Relaxed structures from a DFT study of F on O's site in amorphous In2O3

They can include metastable forms and reference structures, such as a clean host or a free molecule. Learned potentials proposed many of the starting structures, and made any amorphous part.

A periodic cell (1 F, 72 In and 107 O atoms, charge +1), relaxed in r2SCAN:
180
Lattice="13.4489 0 0 0 13.4489 0 0 0 13.4489" pbc="T T T"
O 9.094 3.914 0.248
In 2.219 7.558 0.298
O 4.012 6.587 0.422
In 13.308 10.44 0.377
In 5.117 10.546 0.401
In 2.163 12.893 0.402
O 9.662 0.573 0.507
O 6.767 1.775 0.492
In 10.646 8.335 0.858
O 12.107 1.681 1.017
O 3.306 11.313 1.034
O 7.066 7.53 1.097
In 8.542 12.094 1.1
In 7.949 5.519 1.214
O 7.055 10.605 1.208
O 3.599 0.7 1.294
O 1.391 9.147 1.31
In 11.637 13.081 1.256
In 10.152 2.514 1.353
O 0.952 6.329 1.412
O 0.396 12.341 1.433
In 2.284 2.279 1.653
O 3.506 3.986 1.72
In 12.638 5.033 1.676
O 4.538 9.073 1.783
O 12.24 9.477 1.942
O 11.582 6.782 2.042
O 10.35 11.6 1.953
O 0.7 3.626 2.18
In 5.072 7.11 2.154
O 6.148 5.19 2.534
In 7.19 1.487 2.572
In 7.5 9.104 2.581
O 9.55 8.699 2.716
In 2.841 10.014 2.686
O 11.314 3.698 2.8
In 13.401 7.905 2.83
O 7.694 12.989 2.761
O 8.781 2.689 2.92
In 1.966 5.185 2.982
In 12.822 2.269 3.221
O 8.856 5.644 3.186
O 1.386 1.263 3.328
O 11.991 0.304 3.414
In 4.761 3.896 3.447
In 11.017 10.244 3.436
O 3.519 6.472 3.534
In 0.548 12.78 3.564
O 5.529 2.025 3.654
In 10.377 6.971 3.849
O 6.409 7.702 3.848
O 0.18 5.934 3.856
O 2.134 11.56 4.03
O 1.401 8.78 4.066
In 9.8 3.815 4.39
In 7.062 5.813 4.385
O 7.333 10.148 4.441
O 12.74 11.27 4.412
O 2.886 3.736 4.456
O 11.855 8.411 4.451
O 3.899 9.651 4.55
In 7.628 12.263 4.758
O 5.502 12.59 4.838
O 9.841 11.279 4.854
O 13.373 3.061 5.151
In 2.901 7.715 5.173
In 1.832 1.998 5.303
In 11.441 12.728 5.273
O 5.492 4.618 5.361
O 10.95 5.423 5.36
In 5.712 9.117 5.407
O 7.691 0.833 5.457
In 5.554 1.075 5.523
In 0.849 10.2 5.54
In 3.701 11.829 5.452
O 10.458 2.22 5.623
O 8.208 4.665 5.736
In 13.197 5.22 5.734
O 9.503 7.752 5.729
O 0.129 0.27 5.759
In 8.8 9.741 6.042
O 3.353 0.637 6.103
In 3.529 4.715 6.33
O 1.95 6.042 6.326
O 4.709 7.418 6.26
In 11.515 8.281 6.541
In 12.162 2.262 6.82
O 2.064 11.419 6.841
O 2.048 8.774 6.87
O 12.746 9.906 6.878
O 4.807 10.671 6.9
O 7.893 11.489 6.865
In 9.084 1.279 6.982
In 9.396 5.919 7.024
O 2.375 3.047 7.12
O 7.144 8.756 7.093
O 10.613 13.088 7.083
In 6.621 4.058 7.169
O 12.899 6.832 7.173
O 5.516 2.202 7.298
O 12.875 4.117 7.587
In 1.035 13.099 7.55
O 10.184 10.038 7.804
O 4.76 5.019 8.021
In 5.735 7.178 8.015
O 7.455 5.906 8.105
In 1.348 7.268 8.123
In 3.294 9.902 8.136
In 3.653 1.592 8.17
O 8.069 2.882 8.176
In 6.504 10.581 8.17
O 0.075 1.495 8.298
O 10.507 7.351 8.296
O 10.784 1.826 8.472
O 10.242 4.689 8.486
In 9.34 11.995 8.464
O 8.16 0.229 8.607
In 1.01 3.4 8.807
In 12.001 5.698 8.796
In 12.226 10.336 8.792
O 5.241 9.026 8.99
O 2.455 0.05 9.064
O 13.19 12.162 9.059
O 0.857 5.584 9.305
In 9.294 8.716 9.341
In 6.798 1.604 9.353
O 0.089 8.757 9.547
O 2.859 8.091 9.567
In 11.991 0.592 9.681
O 2.926 2.98 9.701
In 9.671 3.069 9.679
O 8.195 10.49 9.708
O 5.834 11.773 9.723
O 4.912 1.037 9.84
O 2.769 10.931 9.942
In 4.386 4.524 10.065
In 7.449 5.618 10.229
O 5.475 6.461 10.224
O 10.497 12.556 10.31
O 6.32 3.742 10.364
O 11.006 9.528 10.369
In 4.119 12.619 10.357
O 8.192 7.54 10.705
In 1.129 12.442 10.699
In 4.775 8.284 10.838
O 11.909 6.018 10.926
In 1.72 9.274 10.873
O 8.142 1.746 11.06
O 0.614 3.402 11.1
O 8.965 4.478 11.083
O 0.018 0.674 11.165
In 12.379 8.005 11.157
O 10.995 2 11.282
In 6.996 11.274 11.337
In 1.048 5.424 11.372
In 2.396 2.087 11.557
O 3.117 5.084 11.657
In 9.595 0.461 11.824
O 2.784 13.369 11.84
In 10.488 10.837 11.949
O 1.005 7.431 11.976
O 0.947 10.816 12.032
O 6.103 9.426 12.108
F 3.392 8.963 12.313
In 7.439 3.197 12.394
In 10.45 5.161 12.38
O 8.621 12.074 12.363
In 12.812 2.278 12.517
O 4.234 2.613 12.498
O 5.44 12.328 12.498
In 7.847 8.17 12.689
O 12.033 8.991 12.853
O 11.886 11.912 12.973
O 6.502 4.915 13.095
O 9.32 9.538 13.12
O 12.123 4.282 13.229
In 5.053 0.83 13.282
In 4.407 4.61 13.312
O 1.32 1.695 13.35
O 9.442 6.701 13.392

A periodic cell (1 F, 72 In and 107 O atoms, charge +1), relaxed in HSE06:
180
Lattice="13.4489 0 0 0 13.4489 0 0 0 13.4489" pbc="T T T"
O 9.079 3.897 0.242
In 2.18 7.517 0.303
In 2.241 12.669 0.302
In 13.314 10.385 0.382
In 5.216 10.503 0.449
O 9.68 0.567 0.491
O 3.966 6.543 0.458
O 6.776 1.759 0.562
In 10.696 8.299 0.853
O 12.114 1.673 0.965
O 7.086 7.513 1.086
O 3.426 11.254 1.095
In 8.575 12.103 1.133
O 3.472 0.658 1.19
In 7.957 5.516 1.206
O 7.152 10.563 1.22
In 11.665 13.082 1.196
In 10.174 2.516 1.331
O 1.445 9.136 1.316
O 0.449 12.335 1.365
O 0.932 6.318 1.45
In 2.211 2.245 1.619
O 3.495 3.918 1.734
In 12.638 5.011 1.658
O 4.64 9.062 1.853
O 12.265 9.459 1.966
O 10.385 11.64 1.975
O 11.597 6.754 2.074
O 0.686 3.622 2.234
In 5.069 7.084 2.159
O 6.133 5.18 2.535
In 7.237 1.483 2.62
In 7.519 9.063 2.601
O 9.572 8.688 2.693
In 2.886 9.973 2.709
O 11.328 3.68 2.792
O 7.681 12.972 2.776
O 8.834 2.666 2.926
In 13.402 7.88 2.873
In 1.966 5.173 3
In 12.813 2.255 3.248
O 8.852 5.64 3.177
O 1.374 1.247 3.349
O 12.036 0.284 3.381
In 4.761 3.874 3.444
In 11.025 10.24 3.426
O 3.498 6.487 3.529
In 0.562 12.748 3.478
O 5.552 2.022 3.653
In 10.369 6.975 3.845
O 0.226 5.945 3.915
O 6.428 7.683 3.856
O 2.146 11.561 4.001
O 1.403 8.785 4.081
In 9.819 3.822 4.389
In 7.062 5.794 4.368
O 7.336 10.14 4.445
O 12.767 11.28 4.403
O 2.905 3.753 4.471
O 11.852 8.404 4.452
O 3.901 9.656 4.579
In 7.588 12.249 4.77
O 9.872 11.236 4.865
O 5.474 12.594 4.87
O 13.386 3.053 5.155
In 2.896 7.716 5.185
In 1.851 2.04 5.284
O 5.494 4.629 5.349
O 10.943 5.441 5.345
In 11.459 12.712 5.273
O 7.678 0.817 5.447
In 5.716 9.113 5.4
In 5.548 1.081 5.516
In 0.832 10.203 5.541
In 3.672 11.832 5.459
O 10.459 2.252 5.638
O 8.211 4.69 5.733
In 13.172 5.206 5.745
O 9.511 7.775 5.733
O 13.404 0.309 5.863
O 3.327 0.669 6.079
In 8.801 9.754 6.062
In 3.539 4.726 6.335
O 4.708 7.44 6.259
O 1.99 6.067 6.352
In 11.521 8.265 6.53
In 12.185 2.206 6.81
O 2.01 11.458 6.809
O 2.036 8.797 6.873
O 12.729 9.89 6.886
O 4.767 10.7 6.936
O 7.861 11.483 6.87
In 9.075 1.281 6.961
In 9.386 5.951 7.016
O 10.536 13.082 7.036
O 2.359 3.07 7.116
O 7.125 8.78 7.077
O 5.49 2.246 7.245
In 6.624 4.074 7.153
O 12.901 6.829 7.179
O 12.86 4.104 7.575
In 0.972 13.105 7.568
O 10.168 10.082 7.854
O 4.774 5.043 8.01
In 5.739 7.188 7.997
In 3.636 1.612 8.128
O 7.45 5.923 8.101
In 1.361 7.282 8.112
In 3.272 9.907 8.144
O 8.059 2.89 8.166
In 6.476 10.588 8.18
O 10.498 7.387 8.287
O 0.052 1.5 8.361
O 10.766 1.821 8.452
O 10.234 4.727 8.465
In 9.302 12.018 8.456
O 8.132 0.25 8.593
In 0.994 3.397 8.799
In 12.001 5.699 8.78
In 12.213 10.331 8.794
O 2.422 0.079 9.03
O 5.247 9.009 8.978
O 13.15 12.163 9.087
O 0.87 5.612 9.27
In 6.796 1.633 9.354
In 9.307 8.744 9.374
In 9.678 3.104 9.633
O 2.851 8.143 9.562
O 0.096 8.812 9.6
In 11.939 0.617 9.701
O 4.912 1.014 9.733
O 2.951 3 9.677
O 8.168 10.509 9.723
O 5.749 11.709 9.773
O 2.705 10.966 9.909
In 4.414 4.54 10.043
In 7.451 5.631 10.217
O 5.471 6.471 10.238
O 6.325 3.764 10.339
O 10.437 12.591 10.33
In 4.048 12.655 10.278
O 11.019 9.542 10.409
O 8.199 7.544 10.711
In 1.078 12.492 10.714
In 4.814 8.31 10.831
O 11.861 6.035 10.885
In 1.735 9.313 10.897
O 0.561 3.44 10.975
O 8.04 1.717 11.11
O 8.949 4.469 11.061
In 12.386 7.987 11.147
O 13.315 0.611 11.248
O 10.926 2.045 11.251
In 1.106 5.413 11.309
In 6.963 11.3 11.355
In 2.512 2.213 11.572
O 3.125 4.935 11.672
In 9.541 0.499 11.824
O 2.748 13.411 11.804
O 1.071 7.388 11.944
In 10.428 10.902 11.908
O 6.139 9.421 12.124
O 1.085 10.894 12.132
F 3.422 8.935 12.294
In 7.401 3.182 12.422
In 10.427 5.153 12.351
O 8.599 12.078 12.383
In 12.807 2.335 12.459
O 4.377 2.582 12.5
O 5.47 12.318 12.593
In 7.895 8.177 12.701
O 12.188 8.815 12.925
O 11.885 11.799 12.994
O 6.49 4.89 13.126
O 9.417 9.492 13.071
O 1.325 2.049 13.233
O 12.083 4.288 13.222
In 5.082 0.802 13.363
In 4.412 4.575 13.354
O 9.459 6.681 13.396

A periodic cell (1 F, 72 In and 107 O atoms, charge -1), relaxed in r2SCAN:
180
Lattice="13.4489 0 0 0 13.4489 0 0 0 13.4489" pbc="T T T"
In 2.045 7.302 0.142
O 9.051 3.931 0.202
In 2.079 12.981 0.24
In 13.289 10.534 0.384
O 9.727 0.612 0.511
O 3.953 6.558 0.459
In 5.412 10.596 0.512
O 6.841 1.769 0.574
O 1.669 9.265 0.748
In 10.76 8.321 0.794
O 3.4 11.311 0.751
O 12.183 1.714 0.984
O 7.068 7.526 1.131
In 8.653 12.135 1.115
In 7.958 5.52 1.213
O 3.534 0.651 1.286
In 10.225 2.605 1.261
In 11.686 13.139 1.26
O 7.277 10.588 1.351
In 12.668 5.054 1.483
O 0.406 12.402 1.474
In 2.271 2.282 1.636
O 0.962 6.404 1.636
O 3.513 3.956 1.749
O 4.642 9.161 1.839
O 12.383 9.43 1.947
O 11.604 6.755 2.04
O 10.457 11.612 1.964
O 0.706 3.682 2.131
In 5.049 7.136 2.148
O 6.123 5.18 2.522
In 7.298 1.502 2.627
In 7.594 9.027 2.65
In 2.886 10.038 2.594
O 11.349 3.778 2.74
O 9.65 8.679 2.679
O 7.744 12.986 2.774
O 8.877 2.721 2.887
In 13.348 7.805 2.959
In 1.961 5.172 3.078
In 12.813 2.335 3.206
O 8.83 5.658 3.192
O 1.366 1.334 3.308
O 11.99 0.362 3.412
In 11.059 10.222 3.413
In 4.771 3.863 3.459
O 5.555 1.995 3.615
O 3.522 6.492 3.551
In 0.589 12.832 3.567
In 10.377 6.955 3.849
O 6.398 7.686 3.85
O 1.464 8.862 3.843
O 2.209 11.594 3.917
O 0.235 5.959 4.003
O 12.751 11.3 4.345
In 9.819 3.858 4.37
In 7.023 5.803 4.392
O 7.335 10.126 4.449
O 2.887 3.73 4.466
O 11.872 8.414 4.481
O 3.919 9.677 4.564
O 9.849 11.252 4.835
In 7.634 12.231 4.76
O 5.507 12.536 4.889
O 13.336 3.078 5.161
In 2.876 7.745 5.161
In 11.412 12.736 5.215
In 1.799 2.007 5.299
O 10.938 5.435 5.342
O 7.69 0.827 5.403
O 5.464 4.616 5.357
In 5.705 9.066 5.426
In 0.782 10.183 5.444
In 5.541 1.055 5.486
In 3.703 11.76 5.469
O 10.425 2.241 5.597
O 0.191 0.269 5.663
O 8.174 4.678 5.74
O 9.467 7.757 5.68
In 13.171 5.237 5.812
O 3.355 0.653 6.04
In 8.758 9.738 6.08
O 4.684 7.357 6.223
In 3.512 4.759 6.329
O 1.927 6.058 6.336
In 11.454 8.316 6.574
O 1.856 8.807 6.702
In 12.091 2.324 6.825
O 12.66 9.996 6.808
O 1.983 11.426 6.768
O 7.852 11.499 6.89
In 9.059 1.286 6.952
In 9.267 5.972 7.043
O 7.069 8.793 7.039
O 10.616 13.106 7.036
O 2.318 3.075 7.09
O 4.675 10.633 7.077
O 5.493 2.259 7.192
In 6.575 4.116 7.207
O 12.853 6.862 7.197
In 0.983 13.113 7.486
O 12.839 4.132 7.625
O 10.152 9.992 7.782
In 3.649 1.658 8.073
O 4.689 5.029 8.052
O 7.312 5.971 8.127
In 1.361 7.288 8.142
O 0.017 1.478 8.239
O 8.034 2.884 8.15
In 5.391 7.235 8.166
O 10.41 7.345 8.246
In 3.006 9.964 8.155
In 6.468 10.533 8.232
O 10.205 4.668 8.379
In 9.356 11.969 8.438
O 10.744 1.836 8.453
O 8.206 0.241 8.588
In 0.981 3.375 8.807
In 11.919 5.745 8.786
In 12.388 10.236 8.806
O 2.453 0.089 8.924
O 3.24 7.992 8.932
O 13.221 12.139 9.022
In 6.828 1.59 9.347
O 0.858 5.569 9.316
In 9.338 8.71 9.418
O 5.671 8.948 9.352
O 0.192 8.639 9.48
In 11.948 0.563 9.634
O 2.947 3.004 9.64
In 9.637 3.106 9.644
O 4.914 1.099 9.697
O 8.278 10.51 9.743
O 5.945 11.888 9.748
O 2.779 11.034 10.012
In 4.376 4.527 10.105
In 4.146 12.691 10.171
O 6.305 3.743 10.342
In 7.337 5.691 10.256
O 11.114 9.515 10.334
O 10.492 12.55 10.281
O 5.315 6.434 10.415
In 1.219 12.537 10.586
O 11.607 6.173 10.804
O 8.286 7.492 10.775
In 4.453 8.35 10.898
O 0.582 3.303 10.995
O 8.88 4.478 11.033
O 8.093 1.707 11.087
O 13.365 0.579 11.155
O 10.958 1.996 11.233
In 12.621 7.973 11.168
In 1.11 5.298 11.341
In 7.054 11.242 11.352
F 2.633 7.193 11.477
In 2.62 2.262 11.606
O 2.949 0.08 11.729
In 9.596 0.456 11.814
O 3.027 4.563 11.83
In 10.548 10.827 11.895
O 6.221 9.48 12.249
In 10.378 5.221 12.279
In 12.818 2.233 12.422
In 7.373 3.176 12.389
In 2.83 10.099 12.424
O 1.202 11.393 12.373
O 8.706 12.056 12.388
O 0.313 6.74 12.501
O 4.521 2.562 12.56
In 7.877 8.188 12.717
O 5.687 12.336 12.68
O 12.125 9.111 12.778
O 11.88 11.95 12.973
O 6.526 4.95 13.086
O 9.425 9.505 13.087
O 11.967 4.182 13.174
O 1.377 1.739 13.272
In 5.131 0.761 13.409
In 4.485 4.584 13.401
O 9.465 6.708 13.446

A periodic cell (1 F, 72 In and 107 O atoms, charge -1), relaxed in HSE06:
180
Lattice="13.4489 0 0 0 13.4489 0 0 0 13.4489" pbc="T T T"
O 9.05 3.932 0.211
In 2.028 7.276 0.155
In 2.094 12.961 0.225
In 13.306 10.511 0.384
O 9.736 0.613 0.505
O 3.917 6.515 0.501
In 5.448 10.602 0.541
O 6.832 1.8 0.601
O 1.693 9.247 0.736
O 3.423 11.297 0.738
In 10.781 8.302 0.798
O 12.181 1.701 0.967
O 7.081 7.531 1.126
In 8.664 12.143 1.135
In 7.956 5.534 1.206
O 3.515 0.647 1.268
In 10.235 2.603 1.256
In 11.706 13.132 1.253
O 7.303 10.592 1.396
In 12.662 5.043 1.481
O 0.419 12.395 1.47
In 2.251 2.273 1.623
O 0.939 6.4 1.649
O 3.513 3.922 1.754
O 4.64 9.159 1.836
O 12.396 9.422 1.955
O 10.467 11.638 1.988
O 0.703 3.687 2.137
O 11.611 6.743 2.057
In 5.042 7.139 2.146
O 6.109 5.193 2.525
In 7.319 1.514 2.631
In 2.899 10.033 2.603
O 11.36 3.76 2.735
O 9.664 8.674 2.677
In 7.615 9.018 2.662
O 7.758 13.004 2.788
O 8.906 2.708 2.894
In 13.35 7.795 2.983
In 1.962 5.172 3.08
In 12.818 2.331 3.213
O 8.823 5.665 3.183
O 1.357 1.34 3.299
O 12.007 0.36 3.421
In 11.071 10.217 3.406
In 4.766 3.866 3.462
O 3.503 6.51 3.545
O 5.593 2.025 3.621
In 0.605 12.826 3.567
In 10.372 6.96 3.849
O 6.406 7.692 3.843
O 1.462 8.874 3.851
O 2.241 11.609 3.877
O 0.273 5.971 4.039
In 9.822 3.869 4.364
In 7.016 5.808 4.373
O 12.762 11.306 4.361
O 2.886 3.731 4.468
O 11.871 8.409 4.48
O 7.347 10.128 4.456
O 3.93 9.678 4.572
O 9.869 11.223 4.835
In 7.602 12.228 4.763
O 5.491 12.544 4.881
O 13.317 3.069 5.17
In 2.882 7.745 5.169
In 11.396 12.723 5.194
In 1.786 1.996 5.296
O 5.452 4.655 5.342
O 10.938 5.442 5.315
O 7.674 0.803 5.425
In 5.718 9.072 5.421
In 5.532 1.06 5.468
In 0.764 10.168 5.455
In 3.697 11.757 5.456
O 10.395 2.288 5.632
O 0.249 0.271 5.652
O 8.166 4.72 5.737
O 9.481 7.774 5.69
In 13.155 5.225 5.811
O 3.366 0.673 6.019
In 8.765 9.757 6.098
O 4.687 7.4 6.233
In 3.502 4.737 6.33
O 1.955 6.067 6.354
In 11.453 8.298 6.57
O 1.846 8.802 6.7
O 1.966 11.428 6.732
In 12.061 2.346 6.841
O 12.656 9.955 6.827
O 7.842 11.504 6.902
In 9.042 1.282 6.951
O 7.073 8.82 7.028
O 10.592 13.12 6.998
O 5.458 2.315 7.121
O 2.295 3.072 7.084
In 9.244 6.001 7.051
O 4.664 10.669 7.093
In 6.57 4.129 7.183
O 12.841 6.842 7.194
In 0.965 13.103 7.486
O 12.835 4.135 7.635
O 10.147 10.022 7.811
In 3.65 1.673 8.034
O 4.686 5.032 8.04
O 7.303 5.968 8.133
In 1.354 7.281 8.136
In 2.994 9.97 8.123
O 13.43 1.475 8.232
O 8.012 2.889 8.152
In 5.383 7.225 8.16
O 10.393 7.367 8.249
In 6.457 10.532 8.244
O 10.2 4.69 8.36
In 9.341 11.983 8.443
O 10.724 1.84 8.462
O 8.202 0.254 8.598
In 0.978 3.358 8.803
In 11.907 5.755 8.782
In 12.377 10.22 8.816
O 2.431 0.125 8.889
O 3.214 8.015 8.929
O 13.212 12.123 9.017
O 0.88 5.554 9.303
O 5.67 8.925 9.333
In 6.844 1.608 9.375
In 9.344 8.737 9.441
O 0.144 8.597 9.474
In 11.934 0.573 9.64
O 4.936 1.065 9.598
O 2.957 2.996 9.632
In 9.632 3.134 9.618
O 8.264 10.527 9.754
O 5.894 11.838 9.795
O 2.735 11.061 9.939
In 4.388 4.521 10.089
In 4.101 12.697 10.084
In 7.33 5.705 10.258
O 10.481 12.574 10.284
O 6.307 3.752 10.361
O 5.306 6.436 10.393
O 11.113 9.534 10.361
In 1.201 12.521 10.586
O 11.596 6.167 10.794
O 8.28 7.502 10.78
In 4.413 8.363 10.848
O 0.598 3.293 10.989
O 8.883 4.484 11.021
O 8.072 1.703 11.121
O 13.347 0.56 11.15
O 10.955 1.997 11.231
In 12.628 7.941 11.18
In 1.161 5.278 11.311
In 7.051 11.27 11.377
F 2.651 7.179 11.497
In 2.635 2.242 11.593
O 2.94 0.061 11.686
In 9.591 0.467 11.817
O 3.061 4.547 11.811
In 10.541 10.84 11.906
In 10.376 5.214 12.277
O 6.266 9.518 12.283
In 12.823 2.227 12.41
In 7.381 3.181 12.411
O 1.225 11.377 12.375
O 8.726 12.056 12.402
O 0.341 6.686 12.477
In 2.855 10.084 12.454
O 4.51 2.533 12.567
In 7.895 8.21 12.722
O 12.171 9.052 12.801
O 5.772 12.362 12.784
O 11.891 11.904 12.996
O 6.512 4.928 13.112
O 9.464 9.488 13.092
O 11.95 4.176 13.182
O 1.385 1.737 13.252
In 5.146 0.767 13.447
In 4.477 4.562 13.408
O 9.477 6.701 13.442

A periodic cell (72 In and 108 O atoms), relaxed in r2SCAN:
180
Lattice="13.4489 0 0 0 13.4489 0 0 0 13.4489" pbc="T T T"
O 9.368 6.708 0.042
In 5.143 0.67 0.129
O 8.982 3.889 0.234
In 5.001 10.224 0.332
O 9.767 0.667 0.45
O 4.04 6.423 0.372
In 2.421 7.721 0.368
In 2.246 12.552 0.371
In 13.263 10.45 0.465
O 6.859 1.629 0.662
O 12.295 1.708 0.922
In 10.658 8.315 0.879
O 3.347 0.698 1.134
O 6.985 7.465 1.114
In 8.538 11.793 1.099
In 10.355 2.648 1.19
In 7.926 5.48 1.204
In 11.647 13.156 1.154
O 6.924 10.433 1.26
O 3.609 11.384 1.344
O 1.028 6.408 1.407
O 1.36 9.232 1.374
In 2.092 2.277 1.545
O 0.409 12.361 1.492
In 12.688 5.085 1.607
O 3.533 3.844 1.652
O 4.175 8.793 1.694
O 10.425 11.584 1.876
O 12.216 9.457 1.997
O 11.595 6.791 2.052
In 5.043 6.968 2.141
O 0.682 3.669 2.225
O 6.163 5.068 2.455
In 7.525 1.342 2.631
In 7.494 8.969 2.625
O 9.55 8.694 2.736
O 7.699 12.78 2.733
O 11.384 3.764 2.781
In 13.437 7.91 2.816
In 2.796 10.05 2.778
O 8.999 2.656 2.859
In 1.997 5.193 2.937
In 12.79 2.281 3.239
O 8.857 5.635 3.18
O 11.921 0.322 3.335
In 4.812 3.693 3.325
O 1.338 1.283 3.36
O 5.709 1.88 3.54
In 11.005 10.26 3.469
O 3.529 6.434 3.579
In 0.474 12.792 3.587
O 0.2 5.97 3.818
O 6.357 7.602 3.846
In 10.398 6.973 3.869
O 1.367 8.838 4.101
O 2.07 11.598 4.151
In 7.061 5.707 4.345
O 2.95 3.701 4.356
In 9.868 3.807 4.371
O 11.838 8.458 4.519
O 7.285 10.053 4.459
O 12.671 11.295 4.505
O 3.923 9.687 4.562
O 9.761 11.283 4.838
In 7.616 12.139 4.757
O 5.459 12.635 5.028
O 13.386 3.147 5.152
O 5.554 4.463 5.23
In 2.856 7.748 5.154
In 11.318 12.835 5.232
O 7.903 0.754 5.309
In 1.821 2.132 5.279
O 10.95 5.417 5.332
In 5.679 9.021 5.423
In 5.856 1.124 5.452
O 10.526 2.196 5.611
In 0.739 10.166 5.629
In 3.646 11.798 5.551
O 13.273 0.344 5.722
O 8.225 4.622 5.746
In 13.198 5.313 5.716
O 9.457 7.728 5.707
In 3.62 4.844 6.147
In 8.758 9.689 6.084
O 1.937 6.04 6.182
O 4.66 7.321 6.231
O 2.839 0.508 6.39
In 11.492 8.325 6.614
In 12.23 2.386 6.831
O 2.018 8.753 6.863
O 1.945 11.414 6.945
O 7.782 11.424 6.876
In 9.142 1.252 6.996
O 2.52 3.168 7.026
In 9.375 5.92 7.008
O 4.681 10.637 6.999
O 12.901 6.865 7.111
O 7.066 8.707 7.079
O 12.78 9.866 7.122
O 10.508 13.006 7.094
O 5.577 2.176 7.173
In 6.671 4.066 7.219
In 0.908 13.155 7.365
O 12.985 4.25 7.647
O 4.855 5.043 7.829
O 10.123 10.003 7.797
In 3.701 1.652 7.978
In 5.722 7.142 8.017
In 1.442 7.12 8.076
O 0.249 1.538 8.239
O 8.106 2.814 8.158
O 7.476 5.898 8.18
In 3.126 9.957 8.233
In 6.409 10.513 8.218
O 10.433 7.338 8.251
O 10.854 1.846 8.393
O 10.318 4.648 8.369
In 9.234 11.939 8.467
O 8.102 0.216 8.59
In 1.11 3.473 8.785
In 11.923 5.799 8.913
In 12.105 10.537 8.917
O 5.209 8.933 9.021
O 13.171 12.373 9.01
O 2.218 5.372 9.119
In 6.717 1.583 9.363
In 9.236 8.597 9.408
O 4.797 0.718 9.474
O 2.892 2.671 9.647
In 9.706 3.119 9.596
O 2.691 8.338 9.57
In 11.957 0.634 9.65
O 0.082 6.897 9.704
O 8.15 10.415 9.694
In 4.148 4.58 9.785
O 2.614 11.287 9.927
O 5.765 11.601 9.858
O 6.087 3.648 9.998
O 5.296 6.406 10.224
In 7.23 5.499 10.341
O 10.49 12.513 10.273
O 10.887 9.459 10.366
O 0.005 9.925 10.414
O 0.178 3.896 10.723
In 4.171 12.552 10.655
O 8.075 7.428 10.75
In 4.758 8.279 10.905
In 0.829 12.347 10.903
O 8.793 4.317 11.043
O 11.3 6.328 10.965
In 1.302 5.655 11.07
In 12.492 8.066 11.145
In 1.877 9.46 11.147
O 13.356 0.74 11.18
O 7.853 1.513 11.183
O 10.867 2.036 11.17
In 7.043 11.203 11.386
In 2.771 2.202 11.648
O 3.089 4.578 11.663
O 2.654 0.028 11.783
In 9.551 0.447 11.803
In 10.549 10.753 11.986
O 1.165 7.514 12.077
O 6.234 9.371 12.122
In 12.841 2.529 12.306
In 10.252 5.2 12.315
O 3.556 9.106 12.373
O 8.649 12.032 12.405
O 4.7 2.431 12.499
In 7.352 3.015 12.5
O 1.331 11.112 12.525
O 5.368 12.265 12.546
In 7.867 8.122 12.729
O 6.53 4.886 12.887
O 12.001 9.043 12.867
O 11.979 11.919 12.885
O 1.358 2.474 13.076
O 9.287 9.57 13.229
O 11.816 4.205 13.32
In 4.466 4.493 13.262
